Relaxed structures from a DFT study of interstitial H in amorphous In-Ga-Zn oxide (In:Ga:Zn = 2:2:1)

They can include metastable forms and reference structures, such as a clean host or a free molecule. Learned potentials proposed many of the starting structures, and made any amorphous part.

A periodic cell (Ga28HIn28O98Zn14, charge +1), relaxed in HSE06:
169
Lattice="12.8194 0 0 0 12.8194 0 0 0 12.8194" pbc="T T T"
Zn 3.64 11.853 0.111
O 5.229 2.566 0.38
O 10.861 2.278 0.497
Ga 12.061 5.235 0.626
O 3.421 9.907 0.605
In 1.369 9.85 0.685
O 5.38 12.661 0.729
O 0.538 6.539 0.808
O 10.646 6.504 0.772
O 7.833 7.663 0.854
O 12.235 9.389 0.881
O 8.1 4.155 0.955
In 0.265 0.158 1.122
Zn 9.016 9.402 1.051
Ga 6.58 11.293 1.129
O 2.685 4.179 1.181
O 11.168 11.942 1.389
In 2.723 6.338 1.538
O 2.095 11.943 1.581
In 9.259 0.251 1.687
Ga 11.702 7.797 1.652
O 3.216 1.649 1.828
In 8.793 5.993 1.758
O 8.28 11.237 1.911
Ga 5.223 1.35 2.017
O 5.741 10.073 2.12
O 7.107 1.43 2.171
O 11.89 4.356 2.184
O 4.769 7.563 2.217
O 2.127 8.403 2.234
Zn 6.61 8.325 2.301
Ga 4.008 9.278 2.29
Ga 11.412 2.576 2.383
O 10.261 8.807 2.433
O 0.084 1.506 2.607
Ga 3.19 3.453 2.81
Ga 2.812 0.139 2.927
Zn 11.307 10.551 2.852
O 9.875 1.664 2.957
In 7.258 3.296 2.969
O 5.068 3.003 3.236
O 7.056 5.518 3.189
O 12.41 7.298 3.33
O 4.593 0.138 3.425
O 3.374 5.452 3.364
O 9.77 6.06 3.58
Zn 5.253 6.192 3.552
Ga 0.965 8.482 3.692
O 7.754 8.782 3.836
O 0.269 10.175 3.78
Zn 8.207 10.696 3.866
O 3.826 10.053 4.049
In 11.9 5.256 4.127
O 2.513 2.653 4.363
O 11.627 3.017 4.378
In 9.81 8.055 4.363
O 10.081 10.75 4.387
O 1.797 12.764 4.408
O 8.604 3.717 4.455
In 0.452 1.605 4.721
O 6.83 11.722 4.667
Ga 8.178 5.502 4.84
Ga 2.506 6.073 4.918
Ga 5.036 11.326 4.885
In 4.714 1.806 4.988
In 9.844 2.17 5.027
O 1.001 5.091 5.049
O 2.152 7.889 4.977
Ga 0.762 11.402 5.084
O 5.176 7.301 5.174
O 12.176 12.612 5.292
Ga 3.938 8.715 5.411
O 6.787 1.831 5.455
O 9.24 0.323 5.754
O 8.506 7.046 5.757
In 6.969 8.477 5.843
Ga 10.578 11.861 5.786
Ga 7.365 0.147 5.887
O 6.816 4.862 6.045
O 11.165 5.466 6.041
O 11.083 8.402 5.968
O 4.564 12.743 5.97
O 3.506 5.301 6.227
O 5.315 9.835 6.18
In 2.129 3.635 6.298
O 0.271 2.632 6.611
Zn 7.562 3.223 6.615
O 1.362 10.556 6.605
O 8.319 9.827 6.738
O 3.877 2.446 6.811
Zn 11.568 3.822 6.927
O 9.708 3.009 7.005
In 5.316 5.856 6.977
O 3.344 8.346 7.161
Ga 10.011 9.32 7.168
O 10.925 10.912 7.337
O 1.839 0.489 7.382
Ga 3.695 0.566 7.432
In 11.567 6.892 7.42
Ga 1.651 8.909 7.469
O 7.037 12.562 7.628
O 6.38 7.49 7.771
Ga 1.766 11.615 8.236
Zn 0.292 1.414 8.257
O 2.198 4.013 8.328
O 0.293 7.991 8.325
Zn 7.74 10.872 8.275
O 11.231 0.806 8.379
In 4.895 8.927 8.407
O 7.308 2.653 8.491
O 9.929 7.934 8.458
O 3.62 11.814 8.566
O 11.968 5.07 8.683
In 9.607 1.941 8.78
Zn 8.002 7.082 8.826
In 3.973 3.198 8.933
Ga 6.718 0.898 9.009
O 4.725 1.277 8.955
O 5.415 4.776 8.978
O 1.876 9.888 9.059
O 6.273 10.11 9.299
In 11.283 11.761 9.283
O 8.515 5.252 9.431
Ga 0.829 4.434 9.464
O 0.553 12.304 9.478
O 9.233 10.733 9.573
Ga 7.087 4.115 9.651
O 8.416 0.683 9.843
O 0.316 2.686 9.827
O 4.121 7.668 9.897
Ga 0.521 9.082 9.975
In 10.511 5.137 10.203
Ga 4.23 12.486 10.162
O 1.731 5.675 10.413
O 11.782 9.893 10.384
In 9.854 8.868 10.468
O 10.124 3.056 10.569
O 8.027 7.862 10.64
O 6.048 12.793 10.56
In 3.966 5.74 10.763
O 3.735 3.634 10.987
O 10.871 7.042 11.005
Zn 1.266 0.045 11.138
Ga 6.066 10.3 11.081
O 4.263 10.846 11.156
In 8.873 12.009 11.235
O 7.18 3.12 11.266
O 10.928 12.419 11.332
O 3.185 0.472 11.523
In 12.052 2.465 11.553
O 1.424 8.711 11.551
In 3.638 8.753 11.603
O 11.975 4.567 11.78
O 5.985 5.808 11.787
Zn 1.224 6.753 11.828
H 10.75 6.921 11.974
Ga 6.886 7.405 11.98
O 5.71 8.778 12.071
In 6.383 1.197 12.152
O 7.27 11.039 12.228
O 9.84 10.028 12.286
In 9.045 2.821 12.382
Ga 11.488 10.908 12.403
O 0.48 11.478 12.406
O 0.909 1.557 12.45
O 3.229 6.82 12.451
In 2.989 2.526 12.622
O 8.411 0.816 12.657
Zn 6.227 4.184 12.703

A periodic cell (Ga28HIn28O98Zn14, charge +1), relaxed in r2SCAN:
169
Lattice="12.8194 0 0 0 12.8194 0 0 0 12.8194" pbc="T T T"
Zn 3.701 11.81 0.103
O 5.155 2.59 0.349
Ga 11.939 5.221 0.344
O 10.911 1.954 0.495
O 3.472 9.837 0.563
O 10.714 6.725 0.715
In 1.429 9.852 0.721
O 5.393 12.652 0.735
O 0.495 6.507 0.84
O 12.301 9.37 0.766
O 7.938 7.701 0.867
In 0.345 0.156 1.125
O 8.035 4.092 1.06
Zn 9.127 9.435 1.06
O 2.634 4.158 1.23
Ga 6.652 11.334 1.16
O 11.289 11.894 1.367
In 2.62 6.302 1.501
In 9.465 0.284 1.562
In 8.966 5.917 1.592
Ga 11.839 7.807 1.642
O 2.154 11.875 1.578
O 3.193 1.624 1.871
O 8.373 11.301 1.891
Ga 5.19 1.359 2.029
O 11.814 4.372 2.001
O 7.056 1.468 2.099
O 4.825 7.557 2.147
O 5.803 10.07 2.1
Ga 11.476 2.581 2.311
Zn 6.683 8.305 2.301
O 2.148 8.387 2.257
Ga 4.076 9.263 2.271
O 10.381 8.897 2.444
O 0.159 1.525 2.609
Ga 2.837 0.079 2.937
O 9.909 1.696 2.936
Ga 3.163 3.467 2.855
Zn 11.335 10.608 2.913
In 7.234 3.307 2.993
O 7.035 5.544 3.208
O 5.023 3.019 3.259
O 4.609 0.097 3.441
O 3.357 5.497 3.374
O 12.439 7.324 3.369
O 9.785 6.039 3.511
Zn 5.25 6.212 3.517
Ga 0.982 8.516 3.73
O 7.808 8.848 3.813
O 0.307 10.223 3.771
Zn 8.253 10.774 3.852
In 11.887 5.258 4.046
O 3.839 10.078 4.011
O 11.689 3.066 4.317
In 9.845 8.035 4.297
O 10.104 10.855 4.409
O 1.828 12.775 4.425
O 2.52 2.728 4.458
O 8.578 3.728 4.5
In 0.518 1.662 4.722
O 6.844 11.766 4.651
Ga 8.143 5.533 4.807
Ga 5.03 11.42 4.836
Ga 2.503 6.111 4.925
In 9.893 2.201 4.981
O 2.137 7.939 5.048
In 4.616 1.911 5.06
O 0.976 5.154 5.084
Ga 0.766 11.437 5.112
O 5.169 7.339 5.15
O 12.199 12.679 5.319
Ga 3.953 8.773 5.403
O 6.709 1.882 5.463
O 8.514 7.072 5.722
O 9.22 0.39 5.814
In 6.982 8.533 5.804
Ga 10.587 11.943 5.83
Ga 7.334 0.202 5.881
O 11.111 8.378 5.926
O 4.527 0.007 5.982
O 11.137 5.446 5.997
O 6.791 4.903 6.073
O 5.313 9.909 6.166
O 3.449 5.365 6.311
In 2.007 3.795 6.477
Zn 7.584 3.261 6.578
O 1.377 10.515 6.591
O 0.245 2.662 6.656
O 8.327 9.876 6.725
O 3.712 2.538 6.947
O 9.693 3.021 6.96
Zn 11.517 3.841 6.957
In 5.298 5.932 6.986
Ga 10.013 9.304 7.091
O 3.395 8.343 7.163
O 1.815 0.415 7.334
O 10.985 10.861 7.284
In 11.533 6.849 7.406
Ga 1.663 8.839 7.417
Ga 3.662 0.587 7.476
O 6.94 12.549 7.601
O 6.394 7.552 7.762
O 11.22 0.689 8.226
Zn 0.262 1.305 8.166
Ga 1.791 11.547 8.228
O 0.315 7.908 8.313
Zn 7.779 10.926 8.271
O 9.912 7.94 8.411
In 4.912 9.022 8.391
O 7.299 2.619 8.457
O 2.022 4.298 8.604
O 3.643 11.797 8.573
In 9.594 1.852 8.661
O 11.838 4.972 8.709
Zn 8.006 7.099 8.791
Ga 6.698 0.885 9.008
O 4.665 1.314 9.002
In 3.832 3.249 9.015
O 1.902 9.815 9.036
O 5.403 4.768 9.053
In 11.312 11.69 9.215
O 6.332 10.134 9.319
O 8.465 5.244 9.355
O 0.579 12.246 9.47
Ga 7.102 4.054 9.636
O 9.291 10.728 9.551
O 8.429 0.563 9.729
Ga 0.526 4.216 9.681
O 0.26 2.406 9.827
O 4.131 7.614 9.836
Ga 0.523 9.014 9.941
Ga 4.261 12.495 10.174
In 10.376 5.099 10.257
O 10.207 2.848 10.425
In 9.897 8.862 10.44
O 11.829 9.905 10.398
O 6.065 0.003 10.588
O 8.085 7.846 10.631
In 4.36 5.759 10.812
O 10.993 7.083 10.894
O 3.556 3.787 11.021
Ga 6.073 10.276 11.105
O 4.263 10.817 11.13
Zn 1.374 12.81 11.101
In 8.891 11.998 11.225
O 7.218 3.131 11.279
O 11.027 12.508 11.278
In 11.83 1.743 11.359
O 0.234 5.007 11.366
O 3.229 0.469 11.547
O 1.419 8.551 11.485
In 3.611 8.693 11.549
Zn 1.169 6.634 11.783
O 6.155 5.807 11.915
H 10.855 7.016 11.873
Ga 7.009 7.447 12.037
O 5.7 8.705 12.018
In 6.432 1.23 12.21
O 7.288 11.007 12.24
O 10.354 4.635 12.296
O 3.138 6.665 12.315
O 9.875 10.132 12.253
O 0.904 1.501 12.402
In 9.165 2.922 12.382
Ga 11.601 10.848 12.378
O 0.571 11.456 12.361
O 8.473 0.836 12.589
In 2.924 2.54 12.645
Zn 6.305 4.145 12.816

A periodic cell (Ga28HIn28O98Zn14, charge +1), relaxed in HSE06:
169
Lattice="12.8194 0 0 0 12.8194 0 0 0 12.8194" pbc="T T T"
Zn 3.706 11.82 0.106
O 5.147 2.605 0.329
Ga 11.944 5.212 0.352
O 10.91 1.953 0.489
O 3.462 9.84 0.569
O 10.71 6.703 0.731
In 1.429 9.852 0.73
O 5.401 12.664 0.739
O 0.491 6.492 0.828
O 12.311 9.358 0.779
O 7.943 7.701 0.865
In 0.357 0.158 1.119
O 8.058 4.12 1.051
Zn 9.149 9.438 1.065
Ga 6.669 11.353 1.143
O 2.623 4.145 1.232
O 11.313 11.887 1.366
In 9.519 0.276 1.534
In 2.581 6.28 1.496
In 8.96 5.934 1.613
Ga 11.837 7.795 1.647
O 2.152 11.883 1.581
O 3.193 1.624 1.859
O 8.385 11.324 1.877
Ga 5.174 1.373 2.026
O 11.832 4.363 2.009
O 7.028 1.516 2.064
O 5.815 10.09 2.073
O 4.858 7.583 2.165
O 2.152 8.375 2.243
Ga 11.476 2.577 2.312
Zn 6.697 8.335 2.3
Ga 4.094 9.269 2.265
O 10.386 8.88 2.459
O 0.144 1.509 2.609
Ga 2.836 0.088 2.938
O 9.914 1.679 2.922
Ga 3.158 3.459 2.854
Zn 11.348 10.592 2.927
In 7.218 3.326 2.97
O 7.024 5.53 3.208
O 5.01 3.019 3.269
O 4.602 0.118 3.447
O 3.347 5.504 3.353
O 12.464 7.306 3.359
O 9.784 6.032 3.517
Zn 5.24 6.221 3.509
Ga 1.001 8.505 3.72
O 7.816 8.86 3.824
O 0.319 10.206 3.787
Zn 8.254 10.789 3.842
In 11.903 5.25 4.047
O 3.861 10.069 4.009
O 11.672 3.059 4.316
In 9.825 8.017 4.302
O 2.511 2.713 4.447
O 10.104 10.88 4.399
O 1.812 12.775 4.411
O 8.554 3.71 4.482
In 0.505 1.656 4.716
O 6.84 11.768 4.662
Ga 8.124 5.513 4.804
Ga 2.512 6.1 4.92
Ga 5.034 11.41 4.856
In 9.875 2.201 4.96
O 2.161 7.926 5.03
In 4.612 1.889 5.055
O 0.995 5.133 5.064
Ga 0.769 11.436 5.114
O 5.174 7.325 5.162
O 12.204 12.672 5.325
Ga 3.963 8.762 5.402
O 6.69 1.867 5.484
O 8.49 7.057 5.702
O 9.219 0.396 5.797
In 6.98 8.524 5.805
Ga 10.587 11.95 5.825
Ga 7.336 0.199 5.89
O 11.075 8.376 5.924
O 11.183 5.467 5.996
O 4.505 12.814 5.984
O 6.799 4.887 6.083
O 5.325 9.888 6.156
O 3.453 5.36 6.31
In 2.013 3.778 6.461
O 0.247 2.663 6.635
Zn 7.576 3.239 6.585
O 1.371 10.527 6.6
O 8.309 9.848 6.747
O 3.715 2.537 6.933
Zn 11.511 3.844 6.946
O 9.695 3 6.95
In 5.305 5.909 6.966
Ga 10.003 9.308 7.097
O 3.394 8.366 7.164
O 1.813 0.427 7.347
O 10.957 10.871 7.285
In 11.539 6.865 7.407
Ga 1.669 8.863 7.431
Ga 3.658 0.597 7.482
O 6.949 12.558 7.611
O 6.388 7.517 7.763
O 11.209 0.684 8.243
Zn 0.248 1.313 8.16
Ga 1.787 11.565 8.235
O 0.316 7.926 8.306
Zn 7.759 10.917 8.28
O 9.924 7.942 8.414
In 4.924 8.958 8.407
O 7.311 2.622 8.475
O 2.018 4.263 8.583
O 3.623 11.837 8.602
In 9.595 1.85 8.663
O 11.833 4.979 8.706
Zn 8.016 7.09 8.805
Ga 6.7 0.893 9.015
O 4.666 1.337 8.995
In 3.834 3.258 9.008
O 1.898 9.832 9.039
O 5.405 4.759 9.068
In 11.306 11.687 9.215
O 6.297 10.129 9.316
O 8.471 5.242 9.383
O 0.564 12.239 9.472
Ga 7.107 4.053 9.648
O 9.29 10.727 9.561
O 8.433 0.559 9.725
Ga 0.528 4.214 9.669
O 0.233 2.413 9.827
O 4.123 7.606 9.864
Ga 0.53 9.03 9.943
Ga 4.262 12.52 10.19
In 10.388 5.087 10.252
O 10.198 2.837 10.424
In 9.894 8.866 10.443
O 11.827 9.901 10.396
O 6.056 0.055 10.602
O 8.075 7.87 10.63
In 4.358 5.753 10.829
O 10.944 7.074 10.909
O 3.535 3.799 11.009
Ga 6.065 10.285 11.104
O 4.268 10.836 11.147
Zn 1.364 12.804 11.104
In 8.897 12.009 11.218
O 7.24 3.137 11.293
O 0.253 5.02 11.338
O 11.027 12.504 11.28
In 11.821 1.741 11.354
O 1.432 8.554 11.476
O 3.215 0.482 11.55
In 3.618 8.692 11.571
Zn 1.178 6.638 11.775
O 6.15 5.82 11.914
H 10.815 6.996 11.882
Ga 7.008 7.456 12.036
O 5.702 8.714 12.011
In 6.449 1.244 12.239
O 7.288 11.031 12.217
O 10.406 4.607 12.274
O 3.145 6.668 12.335
O 9.885 10.131 12.254
O 0.888 1.496 12.398
In 9.178 2.93 12.384
Ga 11.607 10.845 12.379
O 0.574 11.444 12.371
O 8.487 0.841 12.595
In 2.93 2.547 12.636
Zn 6.324 4.154 12.81

A periodic cell (Ga28HIn28O98Zn14, charge +1), relaxed in r2SCAN:
169
Lattice="12.8194 0 0 0 12.8194 0 0 0 12.8194" pbc="T T T"
Zn 3.646 11.849 0.119
O 5.141 2.481 0.365
O 10.856 2.198 0.529
Ga 12.086 5.217 0.622
O 3.457 9.914 0.618
O 10.681 6.509 0.747
In 1.392 9.862 0.717
O 0.562 6.531 0.82
O 7.849 7.675 0.848
O 12.246 9.386 0.846
O 5.374 12.627 0.758
Zn 9.014 9.418 1.044
In 0.271 0.155 1.144
O 8.283 4.136 1.067
O 2.72 4.176 1.181
Ga 6.594 11.276 1.166
O 11.193 11.925 1.392
In 2.772 6.345 1.532
Ga 11.722 7.799 1.638
O 2.102 11.922 1.603
In 9.316 0.256 1.66
In 8.839 6.016 1.763
O 3.193 1.634 1.879
O 8.309 11.24 1.924
Ga 5.216 1.338 2.037
O 7.103 1.439 2.099
O 11.902 4.347 2.186
O 4.772 7.548 2.204
O 2.142 8.405 2.243
O 5.768 10.055 2.171
Zn 6.633 8.292 2.316
Ga 4.026 9.276 2.301
Ga 11.41 2.571 2.402
O 10.27 8.81 2.41
O 0.101 1.516 2.631
Ga 3.202 3.455 2.828
Zn 11.31 10.547 2.842
In 7.308 3.332 2.887
Ga 2.816 0.115 2.957
O 9.874 1.651 2.988
O 5.089 3.003 3.222
O 7.078 5.569 3.196
O 12.407 7.309 3.334
O 4.609 0.102 3.439
O 3.392 5.447 3.385
O 9.804 6.077 3.604
Zn 5.272 6.189 3.563
Ga 0.966 8.485 3.696
O 7.776 8.789 3.836
O 0.275 10.186 3.761
Zn 8.23 10.705 3.871
O 3.811 10.074 4.048
In 11.886 5.259 4.136
O 2.544 2.666 4.403
O 11.627 3.022 4.403
In 9.845 8.083 4.372
O 10.104 10.714 4.402
O 8.6 3.733 4.453
O 1.82 12.763 4.45
In 0.466 1.616 4.745
O 6.851 11.729 4.661
Ga 5.041 11.363 4.844
Ga 8.193 5.521 4.852
Ga 2.5 6.079 4.926
In 4.744 1.846 5.005
In 9.822 2.17 5.044
O 2.145 7.899 4.989
O 0.992 5.096 5.074
Ga 0.76 11.398 5.087
O 5.18 7.328 5.166
O 12.179 12.617 5.295
Ga 3.935 8.739 5.408
O 6.82 1.836 5.472
O 9.244 0.308 5.794
O 8.531 7.065 5.783
In 6.987 8.506 5.847
Ga 10.587 11.853 5.795
Ga 7.365 0.14 5.909
O 11.135 8.403 5.985
O 4.605 12.77 5.975
O 6.81 4.889 6.053
O 11.136 5.447 6.06
O 5.315 9.873 6.183
In 2.146 3.648 6.341
O 3.492 5.332 6.261
O 0.288 2.635 6.649
Zn 7.557 3.251 6.624
O 1.375 10.551 6.604
O 8.355 9.865 6.733
O 3.917 2.468 6.849
Zn 11.573 3.807 6.931
O 9.691 3.036 7.011
In 5.316 5.917 6.986
O 3.351 8.354 7.154
Ga 10.039 9.319 7.174
O 10.975 10.905 7.34
O 1.875 0.491 7.39
Ga 3.729 0.566 7.441
In 11.573 6.872 7.437
Ga 1.649 8.896 7.47
O 7.011 12.553 7.646
O 6.386 7.556 7.781
Ga 1.794 11.607 8.231
Zn 0.324 1.408 8.276
Zn 7.788 10.897 8.286
O 11.254 0.83 8.363
O 2.222 3.993 8.394
O 0.299 7.982 8.353
In 4.888 9.065 8.371
O 7.29 2.664 8.504
O 9.932 7.937 8.467
O 3.67 11.769 8.55
O 11.979 5.036 8.695
In 9.608 1.951 8.775
Zn 7.994 7.107 8.822
Ga 6.734 0.896 9.036
O 4.723 1.261 8.99
In 4.027 3.204 8.958
O 5.423 4.822 8.971
O 1.889 9.887 9.064
O 6.336 10.129 9.32
In 11.303 11.779 9.275
O 8.53 5.271 9.416
Ga 0.815 4.405 9.502
O 0.578 12.314 9.469
O 9.275 10.737 9.571
Ga 7.102 4.141 9.661
O 8.441 0.66 9.829
O 4.097 7.758 9.84
O 0.336 2.646 9.862
Ga 0.538 9.077 9.992
In 10.517 5.136 10.225
Ga 4.25 12.477 10.164
O 1.726 5.675 10.42
O 11.808 9.914 10.423
In 9.878 8.861 10.475
O 10.094 3.052 10.586
In 3.935 5.83 10.643
O 6.072 12.774 10.579
O 8.056 7.847 10.654
O 10.956 7.055 10.989
Zn 1.279 0.041 11.136
O 3.895 3.692 11.07
Ga 6.096 10.3 11.1
O 4.281 10.846 11.157
In 8.908 12.002 11.25
O 7.13 3.126 11.278
O 10.982 12.46 11.335
O 3.191 0.466 11.524
In 12.003 2.38 11.555
O 1.435 8.715 11.571
In 3.647 8.775 11.603
O 5.972 5.821 11.686
O 11.991 4.518 11.783
Zn 1.232 6.759 11.843
H 10.827 6.936 11.964
Ga 6.898 7.389 11.985
O 5.724 8.77 12.081
In 6.416 1.153 12.204
Zn 5.701 4.096 12.344
O 9.848 10.064 12.281
O 7.289 11.034 12.262
In 9.018 2.866 12.418
O 3.246 6.824 12.423
Ga 11.537 10.887 12.368
O 0.519 11.486 12.403
O 0.922 1.552 12.464
O 8.452 0.814 12.634
In 2.941 2.487 12.642

A periodic cell (Ga28HIn28O98Zn14, charge +1), relaxed in HSE06:
169
Lattice="12.8194 0 0 0 12.8194 0 0 0 12.8194" pbc="T T T"
Zn 3.652 11.855 0.124
O 5.122 2.472 0.344
O 10.871 2.212 0.512
Ga 12.094 5.233 0.641
O 3.447 9.914 0.617
In 1.394 9.858 0.711
O 0.593 6.51 0.818
O 10.699 6.526 0.768
O 7.855 7.657 0.847
O 5.378 12.625 0.77
O 12.259 9.376 0.859
In 0.283 0.155 1.14
O 8.323 4.139 1.059
Zn 9.035 9.405 1.058
O 2.728 4.168 1.178
Ga 6.605 11.281 1.157
O 11.213 11.917 1.398
In 2.762 6.337 1.526
In 9.366 0.234 1.635
O 2.1 11.929 1.607
Ga 11.722 7.812 1.666
In 8.854 6.009 1.755
O 3.186 1.634 1.875
O 8.315 11.254 1.917
Ga 5.197 1.347 2.038
O 7.073 1.477 2.05
O 5.779 10.045 2.137
O 11.902 4.346 2.192
O 4.776 7.551 2.209
O 2.148 8.411 2.237
Zn 6.637 8.29 2.309
Ga 4.036 9.275 2.295
Ga 11.405 2.57 2.393
O 10.281 8.816 2.444
O 0.081 1.503 2.627
In 7.298 3.343 2.847
Ga 3.199 3.451 2.827
Zn 11.32 10.553 2.88
Ga 2.815 0.121 2.961
O 9.872 1.638 2.963
O 5.077 3 3.23
O 7.07 5.555 3.176
O 12.436 7.3 3.331
O 4.602 0.126 3.448
O 3.381 5.448 3.369
O 9.802 6.068 3.594
Zn 5.261 6.186 3.554
Ga 0.986 8.485 3.694
O 7.777 8.791 3.842
O 0.284 10.177 3.791
Zn 8.225 10.709 3.869
In 11.905 5.256 4.134
O 3.845 10.059 4.051
O 2.524 2.665 4.391
O 11.611 3.015 4.398
O 8.577 3.714 4.422
In 9.818 8.052 4.378
O 10.094 10.759 4.406
O 1.802 12.769 4.44
In 0.453 1.617 4.734
O 6.845 11.724 4.682
Ga 8.167 5.496 4.828
Ga 2.507 6.069 4.92
Ga 5.046 11.344 4.885
In 4.745 1.825 5.002
In 9.806 2.174 5.017
O 2.17 7.887 4.974
O 1.005 5.086 5.062
Ga 0.763 11.406 5.1
O 5.188 7.312 5.171
O 12.184 12.62 5.31
Ga 3.945 8.721 5.408
O 6.803 1.821 5.489
O 9.244 0.327 5.788
O 8.504 7.036 5.758
In 6.985 8.487 5.845
Ga 10.585 11.873 5.802
Ga 7.37 0.139 5.92
O 6.809 4.863 6.042
O 11.094 8.404 5.979
O 4.579 12.757 5.981
O 11.181 5.473 6.054
O 5.325 9.845 6.19
In 2.151 3.639 6.326
O 3.499 5.323 6.253
O 0.289 2.643 6.63
Zn 7.553 3.231 6.628
O 1.371 10.568 6.619
O 3.912 2.463 6.831
O 8.333 9.833 6.751
Zn 11.566 3.814 6.909
O 9.701 3.018 7.001
In 5.327 5.883 6.97
O 3.35 8.368 7.156
Ga 10.026 9.327 7.178
O 10.943 10.918 7.347
O 1.868 0.506 7.407
Ga 3.721 0.579 7.449
In 11.58 6.893 7.435
Ga 1.66 8.921 7.484
O 7.024 12.561 7.659
O 6.384 7.516 7.775
Ga 1.789 11.627 8.245
Zn 0.309 1.422 8.272
O 0.304 8 8.341
Zn 7.767 10.885 8.291
O 11.247 0.826 8.392
O 2.227 3.989 8.375
In 4.909 9 8.375
O 7.318 2.661 8.513
O 9.943 7.94 8.467
O 3.648 11.816 8.581
O 11.98 5.064 8.697
In 9.616 1.955 8.781
Zn 8.005 7.093 8.829
Ga 6.74 0.905 9.047
O 4.732 1.287 8.983
In 4.025 3.214 8.952
O 5.437 4.799 8.96
O 1.885 9.903 9.071
O 6.302 10.127 9.317
In 11.296 11.774 9.285
O 8.537 5.264 9.43
Ga 0.824 4.424 9.474
O 0.562 12.309 9.477
O 9.263 10.727 9.578
Ga 7.114 4.133 9.663
O 8.451 0.664 9.83
O 0.327 2.678 9.86
O 4.091 7.755 9.857
Ga 0.538 9.09 9.989
In 10.525 5.139 10.22
Ga 4.254 12.501 10.181
O 1.734 5.676 10.411
O 11.801 9.902 10.417
In 9.869 8.861 10.477
O 6.065 0.005 10.597
O 10.108 3.063 10.589
O 8.047 7.854 10.649
In 3.928 5.837 10.66
O 10.91 7.046 11.004
Zn 1.268 0.034 11.142
O 3.884 3.705 11.061
Ga 6.09 10.301 11.098
O 4.29 10.861 11.171
In 8.903 12.003 11.238
O 7.146 3.128 11.286
O 10.962 12.415 11.34
O 3.177 0.472 11.529
In 12.032 2.441 11.567
O 1.441 8.718 11.562
In 3.654 8.782 11.611
O 5.959 5.827 11.684
O 11.977 4.548 11.8
Zn 1.244 6.765 11.838
H 10.804 6.93 11.976
Ga 6.896 7.386 11.98
O 5.728 8.771 12.07
In 6.437 1.154 12.246
O 7.286 11.054 12.244
Zn 5.681 4.082 12.302
O 9.854 10.034 12.29
In 9.033 2.861 12.412
O 3.25 6.834 12.431
Ga 11.531 10.875 12.373
O 0.512 11.479 12.414
O 0.917 1.559 12.463
O 8.473 0.814 12.64
In 2.945 2.484 12.643
